Relaxed surfaces of CaNb3O6 (P6322)

Miller indices refer to the conventional cell with roughly a = 5.1 Å, c = 11.6 Å. A slab's termination, or an adsorbate's site, needn't be the most stable one. Unless it was free, the lattice is the bulk crystal's, which may come from another functional.

A (10-13) slab (8 Ca, 24 Nb and 48 O atoms), relaxed in r2SCAN with the first 32 atoms held:
80
Lattice="5.0847 0 0 2.5424 17.8433 0 0 0 26.4953" pbc="T T F"
O 3.342 1.054 11.074
Nb 2.542 3.005 11.106
Ca 2.542 7.134 11.287
O 6.827 13.281 11.439
Nb 2.542 11.323 11.533
O 1.742 9.365 11.628
Ca 2.542 15.512 11.78
Nb 5.085 1.798 11.961
O 0.8 3.748 11.993
O 3.374 17.73 12.134
Nb 5.085 10.176 12.454
O 4.253 12.113 12.499
O 4.174 8.298 12.597
Nb 2.542 0.771 13.013
O 3.453 2.682 12.962
O 5.995 16.704 13.065
O 1.632 11.087 13.43
O 1.711 7.273 13.528
Nb 2.542 9.209 13.573
O 0.832 1.656 13.893
O 3.342 15.637 14.034
Nb 2.542 17.588 14.066
Ca 5.085 3.874 14.247
O 4.285 10.021 14.399
Nb 5.085 8.063 14.493
O 4.285 6.105 14.588
Ca 5.085 12.252 14.74
Nb 5.085 16.381 14.921
O 3.342 0.488 14.953
O 5.917 14.469 15.094
Nb 2.542 6.916 15.414
O 1.711 8.853 15.459
O 6.38 14.776 7.161
O 1.234 5.239 7.611
O 5.365 8.25 7.669
O 6.912 17.828 7.807
Nb 2.412 16.137 8.031
Nb 5.104 6.602 8.427
O 4.271 16.452 8.38
Ca 5.103 10.269 8.498
O 4.27 12.57 8.591
Nb 4.983 14.485 8.57
Ca 2.559 0.777 8.954
Nb 2.598 5.004 8.972
O 3.385 3.12 9.136
O 3.337 6.925 9.108
Nb 2.536 13.379 9.509
O 6.722 11.513 9.558
O 6.703 15.476 9.622
O 0.908 2.107 10.049
O 0.918 6.039 10.022
Nb 5.061 3.956 10.085
O 4.148 14.369 10.436
O 4.245 10.499 10.531
Nb 5.087 12.437 10.602
O 3.39 4.926 10.931
O 1.605 4.986 15.589
O 3.46 17.291 15.941
Nb 2.537 15.388 15.989
O 3.466 13.414 16.085
O 4.158 3.901 16.398
O 4.17 7.841 16.441
Nb 5.084 5.999 16.514
O 6.013 12.299 16.894
O 5.894 16.282 16.884
Nb 5.074 14.392 17.007
Ca 2.532 0.685 17.112
O 1.741 6.784 17.414
Nb 2.454 4.894 17.459
Ca 2.565 9.184 17.552
O 1.731 2.924 17.698
O 3.388 15.132 17.941
Nb 4.951 3.217 17.983
Nb 2.641 13.304 17.966
O 4.373 1.529 18.182
O 3.348 11.324 18.21
Nb 5.225 11.619 18.478
O 5.77 9.899 18.597
O 3.844 4.561 18.873
O 6.328 12.912 19.395

A (11-22) slab (10 Ca, 30 Nb and 60 O atoms), relaxed in r2SCAN:
100
Lattice="8.807 0 0 0 13.0276 0 0 0 26.7932" pbc="T T F"
O 5.978 4.092 6.33
O 0.11 5.697 7.03
Nb 7.374 4.589 7.533
Nb 4.454 4.206 7.553
Nb 1.469 4.381 7.565
O 8.767 3.101 7.669
O 3.07 2.861 7.882
O 2.863 5.326 8.605
O 5.885 5.276 8.7
O 0.092 9.102 8.835
O 5.818 9.127 8.775
Ca 1.517 7.332 8.95
O 2.831 9.141 8.951
Ca 3.005 0.531 9.229
O 2.942 11.473 9.698
O 8.73 11.467 9.709
Nb 5.866 3.438 9.846
Nb 8.801 3.44 9.847
Nb 7.325 9.927 9.849
Nb 4.495 9.996 9.814
O 5.881 11.419 9.753
Nb 2.938 3.561 9.911
Nb 1.377 10.189 9.917
O 1.518 1.99 10.094
O 4.38 2.029 10.169
O 7.312 1.996 10.178
O 7.338 4.391 11.008
O 1.452 8.243 10.993
O 4.415 8.187 11.017
O 7.298 8.194 11.027
O 1.404 4.329 11.119
O 4.462 4.402 11.079
Ca 5.872 6.306 11.078
Ca 7.287 12.752 11.071
O 4.272 10.455 11.935
O 7.339 10.53 11.894
O 1.561 10.484 11.964
Nb 1.443 2.466 12.16
Nb 4.413 2.573 12.219
Nb 7.329 2.616 12.228
Nb 2.929 8.914 12.283
Nb 8.789 9.045 12.274
Nb 5.858 9.104 12.276
O 2.956 1.044 12.523
O 5.893 1.086 12.464
O 8.728 1.051 12.479
O 0.042 7.225 13.348
O 5.862 7.229 13.256
O 0.042 3.386 13.445
O 2.871 3.424 13.399
Ca 1.404 5.305 13.397
O 2.871 7.187 13.394
Ca 2.964 11.819 13.397
O 5.862 3.382 13.537
O 5.893 9.525 14.329
O 2.956 9.567 14.27
O 8.728 9.559 14.314
Nb 5.858 1.507 14.517
Nb 8.789 1.566 14.519
Nb 2.929 1.697 14.51
Nb 4.413 8.038 14.574
Nb 7.329 7.995 14.565
Nb 1.443 8.145 14.633
O 1.561 0.127 14.829
O 7.339 0.081 14.899
O 4.272 0.156 14.858
Ca 5.872 4.305 15.715
O 4.462 6.209 15.714
O 1.404 6.281 15.674
Ca 7.287 10.887 15.722
O 1.452 2.368 15.8
O 4.415 2.424 15.776
O 7.298 2.417 15.766
O 7.338 6.22 15.786
O 4.38 8.582 16.624
O 7.312 8.615 16.616
O 1.518 8.621 16.699
Nb 1.377 0.422 16.876
Nb 7.325 0.684 16.944
Nb 2.938 7.05 16.882
Nb 5.866 7.173 16.947
Nb 8.801 7.17 16.946
Nb 4.495 0.615 16.98
O 5.881 12.22 17.04
O 2.942 12.166 17.095
O 8.73 12.171 17.085
Ca 3.005 10.08 17.564
O 2.831 1.47 17.843
Ca 1.517 3.279 17.843
O 0.092 1.509 17.958
O 5.818 1.484 18.018
O 5.885 5.335 18.093
O 2.863 5.284 18.188
O 3.07 7.75 18.911
O 8.767 7.51 19.124
Nb 1.469 6.23 19.228
Nb 4.454 6.405 19.24
Nb 7.374 6.022 19.261
O 0.11 4.914 19.763
O 5.978 6.518 20.463

A (0001) slab (4 Ca, 12 Nb and 24 O atoms), relaxed in r2SCAN:
40
Lattice="5.0847 0 0 0 8.807 0 0 0 27.0144" pbc="T T F"
Ca 0.012 5.877 7.815
O 4.25 4.496 9.248
O 4.231 1.444 9.268
O 1.72 2.975 9.264
O 1.63 5.853 9.25
O 4.281 7.268 9.256
O 1.676 8.789 9.271
Nb 0.014 2.925 10.404
Nb 2.53 7.347 10.446
Nb 0.013 0.008 10.506
Nb 2.551 1.467 10.474
Nb 2.53 4.396 10.529
Nb 5.078 5.872 10.661
O 4.266 1.516 11.722
O 1.641 2.926 11.73
O 1.724 8.772 11.737
O 4.244 4.32 11.768
O 1.746 5.914 11.789
O 4.167 7.373 11.777
Ca 0.001 2.933 13.489
Ca 2.541 7.336 13.525
O 0.796 1.511 15.226
O 3.46 2.97 15.237
O 3.383 8.724 15.246
O 0.818 4.368 15.277
O 3.361 5.92 15.293
O 0.901 7.33 15.285
Nb 2.549 1.468 16.353
Nb 2.529 4.412 16.508
Nb 5.076 5.871 16.54
Nb 0.012 8.8 16.486
Nb 0.012 2.944 16.569
Nb 2.529 7.329 16.61
O 0.866 4.386 17.744
O 3.396 5.848 17.747
O 3.377 0.093 17.766
O 0.912 1.45 17.764
O 3.346 2.864 17.758
O 0.823 7.379 17.75
Ca 2.531 1.473 19.199

A (10-11) slab (6 Ca, 18 Nb and 36 O atoms), relaxed in r2SCAN with the first 22 atoms held:
60
Lattice="5.0847 0 0 2.5424 12.7772 0 0 0 27.0882" pbc="T T F"
O 6.827 11.433 11.311
Nb 5.085 3.69 11.644
O 4.253 8.594 11.812
O 3.342 4.76 12.085
Nb 2.542 9.742 12.302
O 0.8 1.946 12.519
O 4.253 10.89 12.791
Nb 2.542 3.017 12.96
O 1.742 8.051 13.293
O 0.911 4.264 13.438
Nb 5.085 9.152 13.649
O 3.374 1.403 13.999
Ca 2.542 5.915 14.024
O 6.716 10.412 14.092
Nb 5.085 2.595 14.369
O 4.174 7.554 14.646
O 3.374 3.786 14.738
Ca 5.085 12.051 14.713
Nb 2.542 8.814 15.088
O 0.911 0.925 15.3
O 4.285 9.916 15.444
Nb 2.542 2.172 15.777
Nb 2.387 5.159 7.666
O 6.662 9.969 7.837
O 5.895 6.196 7.984
O 3.497 3.606 8.095
Nb 5.326 11.174 8.276
O 6.702 12.36 8.778
Nb 5.142 4.506 8.886
O 4.261 9.58 9.087
O 3.438 5.801 9.273
Nb 2.535 10.621 9.565
O 0.853 2.906 9.842
O 4.128 11.931 9.806
Ca 5.081 7.431 9.908
Nb 2.569 4.098 10.274
O 6.712 9.044 10.516
Ca 5.078 0.79 10.641
O 5.916 5.336 10.607
Nb 5.07 10.313 10.994
O 3.446 2.421 11.13
O 1.701 7.094 16.051
O 0.807 3.297 16.183
Nb 5.055 8.282 16.406
O 3.399 0.37 16.737
O 6.755 9.493 16.859
Nb 5.125 1.537 17.057
O 3.503 2.688 17.686
O 4.176 6.624 17.746
Nb 2.517 7.832 17.812
O 3.508 12.654 17.919
Ca 5.257 4.467 17.976
O 4.136 9.039 18.274
Nb 2.379 1.081 18.461
Ca 7.07 11.107 18.494
O 0.941 2.371 18.764
O 1.44 6.257 18.881
Nb 5.284 7.67 19.195
O 3.465 0.024 19.519
O 6.704 8.875 19.462

A (10-14) slab (10 Ca, 30 Nb and 60 O atoms), relaxed in r2SCAN with the first 33 atoms held:
100
Lattice="5.0847 0 0 0 21.31 0 0 0 27.0298" pbc="T T F"
O 4.285 4.799 11.692
O 0.911 15.507 11.656
Nb 0 6.751 11.87
Nb 0 17.406 11.87
O 4.285 8.703 12.048
O 0.911 19.305 12.084
O 1.632 3.608 12.503
O 3.342 14.316 12.467
Nb 2.542 5.488 12.623
Ca 0 10.865 12.696
Nb 2.542 16.243 12.77
O 1.711 7.4 12.936
O 3.374 18.16 12.864
O 4.253 2.463 13.283
O 0.832 13.012 13.355
Nb 0 14.929 13.449
Ca 2.542 20.307 13.523
Nb 0 4.375 13.596
O 4.174 6.254 13.716
O 0.8 16.857 13.752
O 3.453 11.867 14.135
O 1.742 1.159 14.171
Nb 2.542 3.111 14.349
Nb 2.542 13.766 14.349
O 1.742 5.063 14.527
O 3.453 15.666 14.563
O 0.8 10.676 14.946
O 4.174 21.278 14.982
Nb 0 1.848 15.101
Ca 2.542 7.226 15.175
Nb 0 12.603 15.249
O 0.832 14.52 15.343
O 4.253 3.76 15.415
O 1.212 11.969 7.041
O 3.776 1.313 7.188
O 2.858 4.237 7.743
Nb 2.619 13.068 7.877
O 2.537 14.97 8.057
Nb 2.586 2.52 8.265
O 4.21 9.73 8.299
O 0.884 20.295 8.313
Nb 0.052 0.813 8.471
Nb 5.009 11.617 8.494
Ca 2.587 6.231 8.712
Ca 4.076 16.777 8.714
O 0.81 2.679 8.935
O 4.238 13.377 9.024
O 3.398 18.995 9.097
O 1.771 8.411 9.156
Nb 2.589 10.324 9.372
Nb 2.516 20.893 9.382
O 1.729 12.385 9.478
O 3.499 1.682 9.71
O 0.77 17.825 9.944
O 4.181 7.224 9.989
Nb 5.078 9.123 10.117
Nb 5.084 19.777 10.186
O 0.852 0.394 10.376
O 4.252 11.035 10.414
Ca 2.457 14.31 10.481
O 1.707 6.085 10.774
O 3.376 16.584 10.807
Nb 2.515 18.533 10.977
Nb 2.542 8.015 11.106
Ca 0.084 2.507 11.195
O 1.638 9.929 11.192
O 3.344 20.461 11.207
O 1.72 20.122 15.791
O 3.385 9.357 15.852
Nb 2.55 11.296 15.936
Ca 4.996 16.787 15.864
Nb 2.538 0.75 16.085
O 1.626 2.639 16.198
O 3.343 13.237 16.254
O 4.226 18.866 16.648
O 0.928 8.192 16.664
Nb 0.001 10.15 16.85
Nb 5.078 20.799 16.853
O 4.295 1.457 17.012
O 0.915 12.055 17.078
O 3.468 6.968 17.308
O 1.578 17.569 17.333
Ca 0.011 3.615 17.611
Nb 2.553 19.669 17.626
Nb 2.537 9.016 17.725
O 1.68 0.165 17.886
O 3.369 10.92 17.873
O 4.262 16.58 18.098
Ca 2.515 13.071 18.349
O 0.806 5.81 18.474
Nb 0.095 7.8 18.502
Nb 5.023 18.445 18.573
O 3.247 4.354 18.72
O 0.847 9.621 18.746
O 4.178 20.258 18.703
Nb 2.676 6.056 18.777
Nb 2.49 16.747 18.788
O 2.242 15.028 19.334
O 3.762 7.27 19.843
O 1.282 17.928 19.86

A (0001) slab (2 Ca, 6 Nb and 12 O atoms), relaxed in r2SCAN with the first 7 atoms held:
20
Lattice="5.0847 0 0 -2.5424 4.4035 0 0 0 25.2618" pbc="T T F"
Ca 2.542 1.468 11.755
O 1.711 0.064 13.507
O 4.174 1.449 13.507
O 1.742 2.89 13.507
Nb 0 2.936 14.664
Nb 0 0 14.753
Nb 2.542 1.468 14.842
O 0.816 1.468 7.58
O -1.679 2.963 7.58
O 0.864 4.376 7.58
Nb 2.542 1.468 8.649
Nb 0 0 8.767
Nb 0 2.936 8.766
O 3.358 0.054 9.998
O 0.91 1.468 9.998
O 3.359 2.882 9.998
O -0.797 1.513 16.05
O 1.63 2.957 16.05
O -0.833 4.337 16.05
Ca 0 2.936 17.562

A (11-21) slab (10 Ca, 30 Nb and 60 O atoms), relaxed in r2SCAN with the first 37 atoms held:
100
Lattice="8.807 0 0 4.4035 12.2609 0 0 0 26.8522" pbc="T T F"
O 7.358 0.353 11.23
O 8.743 3.948 11.174
Ca 10.275 8.273 11.241
O 1.513 0.33 11.338
O 4.34 0.337 11.307
O 2.954 3.932 11.251
O 2.89 6.393 11.66
O 8.871 6.386 11.691
O 5.853 6.37 11.768
Nb 7.339 11.119 11.844
Nb 4.403 11.207 11.862
Nb 10.275 11.294 11.881
Ca 2.936 1.879 12.484
Nb 5.871 4.725 13.087
Nb 8.807 4.813 13.106
Nb 2.936 4.9 13.124
O 10.256 9.649 13.2
O 4.467 9.633 13.277
O 7.294 9.626 13.309
O 1.513 3.428 13.63
O 4.34 3.421 13.661
O 7.358 3.405 13.738
Ca 5.871 7.746 13.728
O 7.358 12.087 13.717
O 4.34 12.071 13.794
O 10.32 12.064 13.825
O 7.294 5.866 14.147
O 4.467 5.859 14.178
O 10.256 5.843 14.255
Nb 11.743 10.592 14.331
Nb 8.807 10.679 14.35
Nb 5.871 10.767 14.368
Ca 7.339 1.352 14.971
Nb 10.275 4.198 15.575
Nb 4.403 4.285 15.593
Nb 7.339 4.373 15.612
O 5.853 9.122 15.687
Nb 5.898 5.717 8.181
Nb 8.815 5.802 8.223
Nb 2.927 5.882 8.216
O 10.253 10.616 8.408
O 4.494 10.597 8.468
O 4.372 4.425 8.635
O 10.31 4.42 8.613
O 7.253 10.577 8.603
O 7.368 4.394 8.727
O 2.969 0.715 8.845
O 8.755 0.83 8.921
O 5.896 0.788 8.966
O 7.305 6.946 9.041
Ca 2.98 2.773 9.146
O 4.473 6.955 9.06
Ca 5.883 8.83 9.051
O 10.263 6.919 9.229
Nb 8.902 11.619 9.264
Nb 11.743 11.617 9.327
Nb 5.795 11.807 9.327
Ca 7.31 2.318 10.015
Nb 10.255 5.279 10.624
Nb 4.42 5.37 10.634
Nb 7.338 5.398 10.646
O 11.701 10.147 10.821
O 5.853 10.184 10.782
O 8.851 10.156 10.812
O 5.889 3.94 11.122
O 8.878 9.061 15.771
O 11.742 9.066 15.845
O 5.912 2.882 16.193
O 8.714 2.906 16.169
Ca 10.266 7.178 16.185
O 11.737 11.564 16.235
O 3.006 2.915 16.264
O 8.778 11.542 16.288
O 5.933 11.569 16.328
O 2.928 5.332 16.68
O 8.846 5.314 16.689
O 5.841 5.246 16.751
Nb 7.355 10.075 16.776
Nb 4.415 10.191 16.816
Nb 10.276 10.221 16.831
Ca 2.921 0.889 17.404
Nb 5.891 3.409 18.178
Nb 8.881 3.693 18.158
Nb 2.864 3.899 18.222
O 10.293 8.578 18.257
O 7.275 8.531 18.375
O 7.376 2.317 18.497
O 1.54 2.396 18.493
O 4.311 2.36 18.534
Ca 5.929 6.474 18.618
O 7.472 11.063 18.698
O 7.257 4.713 18.931
O 4.374 10.882 18.909
O 4.506 4.78 18.963
O 10.233 4.789 19.103
Nb 5.879 9.643 19.22
Nb 8.873 9.804 19.223
Nb 11.789 9.45 19.297
O 4.529 8.414 19.952
O 10.391 10.105 20.413

A (11-20) slab (10 Ca, 30 Nb and 60 O atoms), relaxed in r2SCAN:
100
Lattice="8.807 0 0 0 11.9944 0 0 0 27.0107" pbc="T T F"
O 7.369 1.274 7.829
O 1.438 10.721 7.829
O 1.54 1.185 7.908
O 4.296 1.227 7.939
O 4.511 10.768 7.939
O 7.267 10.809 7.908
O 4.175 4.713 8.183
O 4.632 7.282 8.183
Nb 5.91 5.754 8.347
Nb 2.897 6.24 8.347
Nb 0 5.997 8.356
Nb 0 0 8.51
Nb 5.93 0.233 8.467
Nb 2.877 11.761 8.467
Ca 2.845 2.835 8.672
Ca 5.962 9.159 8.672
O 1.473 4.769 9.011
O 7.334 7.226 9.011
O 7.344 4.684 9.218
O 1.463 7.311 9.218
O 2.988 1.186 10.221
O 5.819 10.808 10.221
O 8.764 1.244 10.271
O 5.871 1.261 10.288
O 2.936 10.733 10.288
O 0.043 10.751 10.271
Nb 1.47 5.916 10.829
Nb 7.337 6.078 10.829
Nb 4.403 5.997 10.936
Ca 7.371 2.956 11.024
Ca 1.436 9.038 11.024
Nb 1.463 0.067 11.118
Nb 7.344 11.927 11.118
Nb 4.403 0 11.18
O 5.88 4.733 11.607
O 8.754 4.747 11.646
O 0.053 7.248 11.646
O 2.927 7.262 11.607
O 2.993 4.711 11.706
O 5.814 7.283 11.706
O 7.361 1.275 12.739
O 1.446 10.719 12.739
O 1.504 1.26 12.84
O 4.343 1.258 12.82
O 4.464 10.736 12.82
O 7.303 10.734 12.84
Nb 5.887 5.918 13.375
Nb 0 5.997 13.371
Nb 2.92 6.077 13.375
Ca 2.92 2.999 13.505
Ca 5.887 8.996 13.505
Nb 0 0 13.64
Nb 5.887 0.079 13.636
Nb 2.92 11.915 13.636
O 1.504 4.737 14.17
O 4.343 4.739 14.191
O 4.464 7.255 14.191
O 7.303 7.258 14.17
O 7.361 4.722 14.271
O 1.446 7.273 14.271
O 2.993 1.286 15.304
O 5.814 10.708 15.304
O 5.88 1.264 15.404
O 8.754 1.251 15.365
O 0.053 10.744 15.365
O 2.927 10.73 15.404
Nb 4.403 5.997 15.831
Nb 1.463 5.93 15.892
Nb 7.344 6.065 15.892
Ca 7.371 3.041 15.987
Ca 1.436 8.953 15.987
Nb 4.403 0 16.075
Nb 1.47 0.081 16.182
Nb 7.337 11.913 16.182
O 5.871 4.736 16.722
O 8.764 4.754 16.739
O 0.043 7.241 16.739
O 2.936 7.258 16.722
O 2.988 4.811 16.79
O 5.819 7.183 16.79
O 7.344 1.313 17.792
O 1.463 10.681 17.792
O 1.473 1.228 18
O 7.334 10.766 18
Ca 2.845 3.162 18.338
Ca 5.962 8.833 18.338
Nb 5.93 5.764 18.544
Nb 0 5.997 18.501
Nb 2.877 6.23 18.544
Nb 0 0 18.654
Nb 5.91 0.243 18.663
Nb 2.897 11.751 18.663
O 4.175 1.284 18.828
O 4.632 10.71 18.828
O 1.54 4.812 19.102
O 4.296 4.771 19.072
O 4.511 7.224 19.072
O 7.267 7.182 19.102
O 7.369 4.724 19.182
O 1.438 7.271 19.182

A (20-21) slab (10 Ca, 30 Nb and 60 O atoms), relaxed in r2SCAN with the first 37 atoms held:
100
Lattice="5.0847 0 0 2.5424 24.3896 0 0 0 25.8291" pbc="T T F"
Nb 2.542 22.8 10.92
O 3.453 15.414 11.038
Ca 2.542 7.523 11.101
O 4.253 24.013 11.208
Nb 5.085 16.724 11.297
O 4.174 9.243 11.435
O 3.342 17.853 11.551
Nb 2.542 10.56 11.658
O 3.374 3.071 11.841
O 4.285 11.706 11.822
Nb 5.085 4.309 12.003
O 3.374 5.546 12.165
O 6.827 21.301 12.184
Nb 5.085 22.447 12.348
O 5.885 15.154 12.455
O 6.716 23.763 12.571
Nb 2.542 16.283 12.709
O 1.711 8.993 12.798
Ca 2.542 1.094 12.906
O 5.995 17.593 12.968
Nb 5.085 10.207 13.086
O 0.911 2.821 13.204
Ca 2.542 19.32 13.266
O 1.711 11.421 13.374
Nb 2.542 4.131 13.463
O 4.174 21.041 13.601
O 0.8 5.261 13.717
Nb 2.542 22.357 13.824
O 3.374 14.869 14.007
O 4.285 23.503 13.988
Nb 5.085 16.106 14.169
O 4.285 8.708 14.349
O 3.374 17.343 14.331
Nb 2.542 9.854 14.514
O 3.342 2.561 14.621
O 4.174 11.171 14.737
Nb 5.085 3.691 14.875
O 0.959 3.726 7.673
Nb 2.336 5.039 7.812
O 0.984 6.285 7.98
O 4.169 21.799 7.975
Nb 2.723 23.014 8.117
O 1.425 0.073 8.175
O 3.421 15.694 8.303
Nb 4.86 16.826 8.448
O 4.124 9.687 8.632
O 3.615 18.272 8.585
O 3.52 3.597 8.815
Ca 5.223 1.836 8.858
Nb 2.782 10.936 8.86
Nb 5.103 4.895 9.182
O 4.169 12.198 9.152
O 3.372 6.028 9.317
Ca 4.933 20.017 9.262
O 6.682 21.745 9.278
Nb 5.08 23.072 9.475
O 6.757 24.248 9.505
O 5.927 15.6 9.669
Nb 2.545 16.837 9.838
O 5.984 18.069 9.813
O 1.735 9.508 9.961
Nb 5.091 10.621 10.213
O 0.824 3.322 10.349
O 1.603 11.956 10.284
Nb 2.567 4.476 10.584
O 4.23 21.541 10.689
O 0.916 5.806 10.806
Ca 5.044 13.675 10.771
O 6.749 20.774 15.039
O 3.452 5.041 15.103
Ca 2.578 12.883 15.06
Nb 5.033 22.062 15.219
Ca 5.054 6.746 15.373
O 6.026 14.607 15.409
O 6.735 23.305 15.45
Nb 2.566 15.912 15.629
O 1.607 8.46 15.884
O 5.998 17.045 15.874
Nb 5.094 9.792 15.961
O 1.736 10.908 16.215
Nb 2.551 3.615 16.323
O 0.902 2.376 16.405
O 0.844 4.841 16.501
O 4.122 20.655 16.612
O 3.462 14.286 16.701
Nb 2.463 21.809 16.7
Ca 4.865 0.452 16.889
Nb 4.908 15.486 16.904
Ca 5.185 18.786 16.876
O 4.075 23.137 16.866
O 4.174 8.214 17.018
Nb 2.786 9.472 17.31
O 3.755 16.954 17.261
O 4.127 10.726 17.545
O 3.597 2.208 17.601
Nb 4.861 3.64 17.733
O 3.42 4.772 17.848
O 6.403 20.389 17.967
Nb 5.18 21.859 18.036
O 6.623 23.079 18.191

A (20-21) slab (10 Ca, 30 Nb and 60 O atoms), relaxed in r2SCAN with the first 41 atoms held:
100
Lattice="5.0847 0 0 2.5424 24.3896 0 0 0 27.0377" pbc="T T F"
Nb 2.542 23.242 11.391
O 3.342 15.949 11.498
O 1.632 0.169 11.614
O 4.253 9.788 11.841
Nb 5.085 17.078 11.752
Ca 5.085 1.889 11.949
O 3.453 18.388 12.011
Nb 2.542 11.002 12.129
O 3.453 3.616 12.247
Ca 5.085 20.115 12.309
O 4.253 12.216 12.417
Nb 5.085 4.926 12.506
O 6.716 21.836 12.644
O 3.342 6.056 12.76
Nb 5.085 23.152 12.867
O 5.917 15.664 13.05
O 6.827 24.298 13.031
Nb 2.542 16.901 13.212
O 1.742 9.503 13.393
O 5.917 18.138 13.374
Nb 5.085 10.65 13.557
O 0.8 3.356 13.664
O 1.632 11.966 13.78
Nb 2.542 4.486 13.918
O 4.253 21.586 14.007
Ca 5.085 13.687 14.114
O 0.911 5.796 14.177
Nb 2.542 22.8 14.295
O 3.453 15.414 14.412
Ca 2.542 7.523 14.475
O 4.253 24.013 14.582
Nb 5.085 16.724 14.672
O 4.174 9.243 14.81
O 3.342 17.853 14.925
Nb 2.542 10.56 15.033
O 3.374 3.071 15.215
O 4.285 11.706 15.197
Nb 5.085 4.309 15.377
O 3.374 5.546 15.539
O 6.827 21.301 15.558
Nb 5.085 22.447 15.722
O 1.574 10.431 7.695
Nb 5.315 11.685 7.921
O 1.604 12.966 8.191
O 3.473 16.416 8.822
O 4.267 10.264 9.03
Nb 4.847 17.719 8.999
O 3.495 18.955 9.22
Nb 2.536 11.389 9.277
O 4.128 12.724 9.308
O 3.407 3.955 9.506
Nb 4.853 5.079 9.659
O 3.628 6.534 9.813
Ca 2.542 14.461 9.806
O 6.64 22.325 9.813
O 6.029 16.257 9.959
Nb 5.3 23.568 10.089
Ca 5.007 8.316 10.349
O 4.168 0.443 10.361
Nb 2.539 17.523 10.379
O 1.626 9.994 10.5
O 5.893 18.66 10.529
Nb 5.076 11.345 10.737
O 0.845 3.835 10.857
O 1.746 12.509 10.866
O 0.897 6.306 11.018
Nb 2.546 5.073 11.057
O 4.273 22.115 11.183
O 5.898 15.155 15.924
O 6.697 23.769 15.957
Nb 2.563 16.33 16.07
Ca 2.554 1.121 16.202
O 1.659 8.982 16.269
O 6.003 17.677 16.285
Nb 5.028 10.276 16.428
Ca 2.577 19.34 16.368
O 0.94 2.824 16.619
O 1.644 11.527 16.65
Nb 2.565 4.122 16.842
O 3.981 21.033 16.978
O 0.914 5.263 17.071
Nb 2.741 22.479 17.078
O 4.186 23.667 17.284
Nb 5.109 16.275 17.542
O 3.455 15.037 17.628
O 3.398 17.51 17.673
O 3.479 2.49 17.91
O 4.111 8.889 17.862
Nb 2.455 10.049 17.907
Nb 4.906 3.713 18.113
Ca 5.217 7.029 18.065
O 4.063 11.374 18.078
Ca 2.277 13.119 18.054
O 3.762 5.187 18.463
O 6.155 14.893 18.846
Nb 2.345 16.319 18.935
O 5.995 17.468 19.03
O 1.318 8.646 19.189
Nb 5.178 10.114 19.252
O 1.532 11.338 19.381

A (10-12) slab (6 Ca, 18 Nb and 36 O atoms), relaxed in r2SCAN with the first 22 atoms held:
60
Lattice="5.0847 0 0 0 14.8805 0 0 0 25.5628" pbc="T T F"
Nb 2.542 8.727 10.954
Nb 0 1.431 11.059
O 0.8 14.393 11.416
O 1.632 6.915 11.467
O 4.174 9.815 11.729
O 3.342 2.336 11.781
Nb 2.542 0.419 12.137
Nb 0 8.002 12.243
O 4.253 6.095 12.584
O 3.374 13.46 12.687
Ca 2.542 11.216 12.781
O 0.911 1.484 12.942
O 1.742 8.962 12.891
Nb 2.542 7.062 13.373
Nb 0 14.502 13.373
O 0.911 12.64 13.804
O 1.742 5.162 13.855
Ca 2.542 2.907 13.965
O 3.374 0.664 14.059
O 4.253 8.028 14.162
Nb 0 6.121 14.503
Nb 2.542 13.705 14.609
O 3.506 2.342 7.62
Nb 2.394 3.955 7.656
O 4.123 9.844 8.093
O 0.807 4.84 8.241
O 1.656 12.227 8.186
Nb 0.062 2.964 8.635
Nb 2.672 10.833 8.831
O 1.659 9.042 8.983
O 0.856 1.167 9.115
O 3.442 4.11 9.363
Ca 0.212 13.541 9.389
O 4.12 11.645 9.835
Nb 2.567 2.19 9.857
Nb 5.08 9.77 9.867
O 3.453 0.349 10.223
O 4.306 7.819 10.265
Ca 5.068 5.555 10.42
O 0.835 3.29 10.519
O 1.677 10.727 10.683
O 4.171 4.263 15.006
O 3.381 11.728 14.973
O 1.627 7.217 15.318
O 0.8 14.647 15.326
Nb 0.046 12.683 15.644
Nb 2.502 5.409 15.769
O 0.962 10.821 15.959
O 1.739 3.429 16.157
Ca 4.778 8.939 16.178
O 4.28 6.317 16.48
O 3.507 13.62 16.589
Nb 5.026 4.435 16.836
Nb 2.393 11.78 16.797
Ca 5.03 0.318 17.264
O 3.509 10.441 17.43
O 0.963 12.976 17.496
O 4.284 2.515 17.554
Nb 2.715 3.589 17.949
O 1.563 5.152 17.938
